Relaxed surfaces of W3ReGa2C (Fd-3m)

Miller indices refer to the conventional cell with roughly a = 11.4 Å. A slab's termination, or an adsorbate's site, needn't be the most stable one. Unless it was free, the lattice is the bulk crystal's, which may come from another functional.

A (111) slab (8 C, 16 Ga, 8 Re and 24 W atoms), relaxed in r2SCAN with the first 28 atoms held:
56
Lattice="8.1163 0 0 -4.0581 7.0289 0 0 0 26.5392" pbc="T T F"
C 2.029 1.02 6.443
Re 6.087 1.171 6.422
W 0.655 2.721 6.422
W 3.403 2.721 6.422
C -0.131 4.761 6.443
C 4.189 4.761 6.443
W 2.029 5.101 6.422
W -2.029 3.924 7.009
W -3.704 6.824 7.009
W -0.354 6.824 7.009
Ga -0.663 1.96 8.47
Ga 4.721 1.96 8.47
Ga 2.029 6.623 8.47
W 2.029 1.748 8.67
W 0.499 4.398 8.67
W 3.559 4.398 8.67
Ga -2.029 5.857 8.861
Re 0 0 9.876
Re 4.058 0 9.876
Re -2.029 3.514 9.876
C 2.029 3.514 9.876
Ga 6.087 1.171 10.811
W 0.472 2.616 11.09
W 3.586 2.616 11.09
W 2.029 5.312 11.09
Ga 2.029 0.491 11.292
Ga -0.589 5.026 11.292
Ga 4.647 5.026 11.292
W 4.537 0.277 12.746
W 7.637 0.277 12.746
W 6.087 2.961 12.746
C 0.023 2.356 13.174
C 4.035 2.356 13.174
C 2.029 5.831 13.174
Re -2.029 5.857 13.164
W 2.029 1.711 13.711
W 0.467 4.416 13.711
W 3.591 4.416 13.711
Ga -2.029 4.24 15.057
Ga -3.43 6.666 15.057
Ga -0.628 6.666 15.057
W -0.469 2.072 15.245
W 4.527 2.072 15.245
W 2.029 6.399 15.245
Ga 2.029 3.514 15.732
C 6.087 1.171 16.465
Re 2.029 1.134 16.67
Re -0.033 4.705 16.67
Re 4.091 4.705 16.67
W 4.425 0.212 17.385
W 7.75 0.212 17.385
W 6.087 3.091 17.385
Ga -2.029 5.857 17.855
Ga 0.51 2.638 18.129
Ga 3.548 2.638 18.129
Ga 2.029 5.268 18.129

A (111) slab with N added as an adsorbate (8 C, 16 Ga, 1 N, 8 Re and 24 W atoms), relaxed in r2SCAN with the first 28 atoms held:
57
Lattice="8.1163 0 0 -4.0581 7.0289 0 0 0 26.5392" pbc="T T F"
Ga 0.512 2.638 5.91
Ga 3.546 2.638 5.91
Ga 2.029 5.267 5.91
Ga -2.029 5.857 6.202
W 4.428 0.214 6.656
W 7.746 0.214 6.656
W 6.087 3.087 6.656
Re 2.029 1.14 7.374
Re -0.027 4.702 7.374
Re 4.085 4.702 7.374
C 6.087 1.171 7.591
Ga 2.029 3.514 8.358
W -0.449 2.084 8.784
W 4.507 2.084 8.784
W 2.029 6.376 8.784
Ga -2.029 4.238 8.977
Ga -3.432 6.667 8.977
Ga -0.626 6.667 8.977
W 2.029 1.717 10.407
W 0.472 4.413 10.407
W 3.586 4.413 10.407
C 0 2.343 10.85
C 4.058 2.343 10.85
Re -2.029 5.857 10.85
C 2.029 5.857 10.85
W 4.531 0.273 11.292
W 7.644 0.273 11.292
W 6.087 2.969 11.292
Ga 2.029 0.497 12.745
Ga -0.584 5.023 12.745
Ga 4.642 5.023 12.745
W 0.434 2.593 12.971
W 3.624 2.593 12.971
W 2.029 5.356 12.971
Ga 6.087 1.171 13.247
C 2.029 3.514 14.111
Re -2.029 3.55 14.197
Re -4.027 7.011 14.197
Re -0.031 7.011 14.197
Ga -2.029 5.857 15.185
W 2.029 1.805 15.444
W 0.549 4.369 15.444
W 3.509 4.369 15.444
Ga -0.661 1.961 15.563
Ga 4.719 1.961 15.563
Ga 2.029 6.621 15.563
W -2.029 3.928 17.004
W -3.7 6.822 17.004
W -0.358 6.822 17.004
C 2.029 0.955 17.586
Re 6.087 1.171 17.62
C -0.187 4.794 17.586
C 4.245 4.794 17.586
W 0.59 2.683 17.69
W 3.469 2.683 17.69
W 2.029 5.177 17.69
N 2.029 3.514 18.754

A (111) slab with N added as an adsorbate (8 C, 16 Ga, 1 N, 8 Re and 24 W atoms), relaxed in r2SCAN with the first 28 atoms held:
57
Lattice="8.1163 0 0 -4.0581 7.0289 0 0 0 26.5392" pbc="T T F"
Ga 0.512 2.638 5.91
Ga 3.546 2.638 5.91
Ga 2.029 5.267 5.91
Ga -2.029 5.857 6.202
W 4.428 0.214 6.656
W 7.746 0.214 6.656
W 6.087 3.087 6.656
Re 2.029 1.14 7.374
Re -0.027 4.702 7.374
Re 4.085 4.702 7.374
C 6.087 1.171 7.591
Ga 2.029 3.514 8.358
W -0.449 2.084 8.784
W 4.507 2.084 8.784
W 2.029 6.376 8.784
Ga -2.029 4.238 8.977
Ga -3.432 6.667 8.977
Ga -0.626 6.667 8.977
W 2.029 1.717 10.407
W 0.472 4.413 10.407
W 3.586 4.413 10.407
C 0 2.343 10.85
C 4.058 2.343 10.85
Re -2.029 5.857 10.85
C 2.029 5.857 10.85
W 4.531 0.273 11.292
W 7.644 0.273 11.292
W 6.087 2.969 11.292
Ga 2.042 0.492 12.736
Ga -0.589 5.022 12.755
Ga 4.659 5.037 12.773
W 3.605 2.608 12.943
W 2.039 5.308 12.941
W 0.423 2.58 12.964
Ga 6.08 1.173 13.246
C 2.03 3.507 14.117
Re 0.04 0.048 14.198
Re -2.011 3.52 14.237
Re -0.028 7.026 14.188
Ga -2.031 5.863 15.187
W 1.957 1.781 15.385
W 0.51 4.348 15.379
W 3.599 4.393 15.363
Ga 2.035 6.569 15.505
Ga 4.675 1.952 15.567
Ga -0.736 1.952 15.709
W -3.699 6.848 17.013
W -0.349 6.808 17.008
W -1.982 4.031 17.127
C 2.094 1.047 17.586
W 0.778 2.736 17.617
C -0.073 4.765 17.606
C 4.146 4.855 17.571
W 2.057 5.152 17.627
Re 5.996 1.004 17.703
W 3.539 2.755 17.704
N 5.389 2.657 18.477

A (111) slab with O added as an adsorbate (8 C, 16 Ga, 1 O, 8 Re and 24 W atoms), relaxed in r2SCAN with the first 28 atoms held:
57
Lattice="8.1163 0 0 -4.0581 7.0289 0 0 0 26.5392" pbc="T T F"
Ga 0.512 2.638 5.91
Ga 3.546 2.638 5.91
Ga 2.029 5.267 5.91
Ga -2.029 5.857 6.202
W 4.428 0.214 6.656
W 7.746 0.214 6.656
W 6.087 3.087 6.656
Re 2.029 1.14 7.374
Re -0.027 4.702 7.374
Re 4.085 4.702 7.374
C 6.087 1.171 7.591
Ga 2.029 3.514 8.358
W -0.449 2.084 8.784
W 4.507 2.084 8.784
W 2.029 6.376 8.784
Ga -2.029 4.238 8.977
Ga -3.432 6.667 8.977
Ga -0.626 6.667 8.977
W 2.029 1.717 10.407
W 0.472 4.413 10.407
W 3.586 4.413 10.407
C 0 2.343 10.85
C 4.058 2.343 10.85
Re -2.029 5.857 10.85
C 2.029 5.857 10.85
W 4.531 0.273 11.292
W 7.644 0.273 11.292
W 6.087 2.969 11.292
Ga 2.029 0.495 12.748
Ga -0.586 5.024 12.748
Ga 4.645 5.024 12.748
W 0.446 2.601 12.961
W 3.613 2.6 12.961
W 2.029 5.343 12.961
Ga 6.088 1.172 13.248
C 2.03 3.515 14.114
Re -2.029 3.542 14.197
Re -4.034 7.015 14.197
Re -0.023 7.016 14.196
Ga -2.028 5.858 15.19
W 2.029 1.778 15.402
W 0.525 4.383 15.402
W 3.534 4.383 15.403
Ga -0.659 1.962 15.568
Ga 4.718 1.962 15.569
Ga 2.029 6.62 15.569
W -2.028 3.935 17.02
W -3.693 6.82 17.02
W -0.363 6.82 17.02
C 2.03 0.98 17.596
Re 6.089 1.173 17.615
C -0.165 4.783 17.596
C 4.226 4.783 17.596
W 0.622 2.702 17.665
W 3.439 2.702 17.666
W 2.031 5.141 17.666
O 2.03 3.515 18.92

A (111) slab with O added as an adsorbate (8 C, 16 Ga, 1 O, 8 Re and 24 W atoms), relaxed in r2SCAN with the first 28 atoms held:
57
Lattice="8.1163 0 0 -4.0581 7.0289 0 0 0 26.5392" pbc="T T F"
Ga 0.512 2.638 5.91
Ga 3.546 2.638 5.91
Ga 2.029 5.267 5.91
Ga -2.029 5.857 6.202
W 4.428 0.214 6.656
W 7.746 0.214 6.656
W 6.087 3.087 6.656
Re 2.029 1.14 7.374
Re -0.027 4.702 7.374
Re 4.085 4.702 7.374
C 6.087 1.171 7.591
Ga 2.029 3.514 8.358
W -0.449 2.084 8.784
W 4.507 2.084 8.784
W 2.029 6.376 8.784
Ga -2.029 4.238 8.977
Ga -3.432 6.667 8.977
Ga -0.626 6.667 8.977
W 2.029 1.717 10.407
W 0.472 4.413 10.407
W 3.586 4.413 10.407
C 0 2.343 10.85
C 4.058 2.343 10.85
Re -2.029 5.857 10.85
C 2.029 5.857 10.85
W 4.531 0.273 11.292
W 7.644 0.273 11.292
W 6.087 2.969 11.292
Ga 2.032 0.491 12.738
Ga -0.59 5.022 12.764
Ga 4.657 5.034 12.782
W 2.033 5.316 12.946
W 0.418 2.574 12.974
W 3.643 2.583 12.963
Ga 6.076 1.19 13.228
C 2.046 3.485 14.076
Re 4.051 0.025 14.184
Re -0.011 0.075 14.194
Re -2.001 3.502 14.278
Ga -2.052 5.906 15.025
W 3.563 4.399 15.338
W 1.974 1.786 15.404
W 0.539 4.303 15.361
Ga 2.016 6.596 15.567
Ga 4.694 1.949 15.678
Ga -0.775 1.891 15.833
W -2.01 4.178 16.921
W -0.447 6.694 16.934
W -3.588 6.734 16.979
C 2.079 0.991 17.612
W 0.806 2.717 17.629
C -0.055 4.704 17.575
C 4.143 4.724 17.594
W 2.051 5.184 17.645
W 3.508 2.693 17.771
Re 5.833 0.916 17.859
O 4.71 1.809 19.073

A (111) slab (8 C, 16 Ga, 8 Re and 24 W atoms), relaxed in r2SCAN with the first 28 atoms held:
56
Lattice="8.1163 0 0 -4.0581 7.0289 0 0 0 26.5392" pbc="T T F"
Ga 0.512 2.638 5.91
Ga 3.546 2.638 5.91
Ga 2.029 5.267 5.91
Ga -2.029 5.857 6.202
W 4.428 0.214 6.656
W 7.746 0.214 6.656
W 6.087 3.087 6.656
Re 2.029 1.14 7.374
Re -0.027 4.702 7.374
Re 4.085 4.702 7.374
C 6.087 1.171 7.591
Ga 2.029 3.514 8.358
W -0.449 2.084 8.784
W 4.507 2.084 8.784
W 2.029 6.376 8.784
Ga -2.029 4.238 8.977
Ga -3.432 6.667 8.977
Ga -0.626 6.667 8.977
W 2.029 1.717 10.407
W 0.472 4.413 10.407
W 3.586 4.413 10.407
C 0 2.343 10.85
C 4.058 2.343 10.85
Re -2.029 5.857 10.85
C 2.029 5.857 10.85
W 4.531 0.273 11.292
W 7.644 0.273 11.292
W 6.087 2.969 11.292
Ga 2.029 0.491 12.75
Ga -0.589 5.026 12.75
Ga 4.647 5.026 12.749
W 0.446 2.6 12.956
W 3.613 2.6 12.956
W 2.029 5.343 12.956
Ga 6.087 1.172 13.249
C 2.029 3.515 14.111
Re -2.029 3.539 14.2
Re -4.037 7.016 14.2
Re -0.021 7.017 14.2
Ga -2.029 5.858 15.211
W 2.029 1.767 15.378
W 0.516 4.388 15.378
W 3.543 4.388 15.378
Ga -0.663 1.96 15.583
Ga 4.722 1.96 15.584
Ga 2.029 6.624 15.584
W -2.029 3.938 17.044
W -3.691 6.817 17.044
W -0.367 6.817 17.044
C 2.029 1.027 17.609
Re 6.087 1.172 17.624
W 0.657 2.722 17.631
W 3.401 2.723 17.631
C -0.125 4.758 17.609
C 4.184 4.758 17.609
W 2.029 5.099 17.631
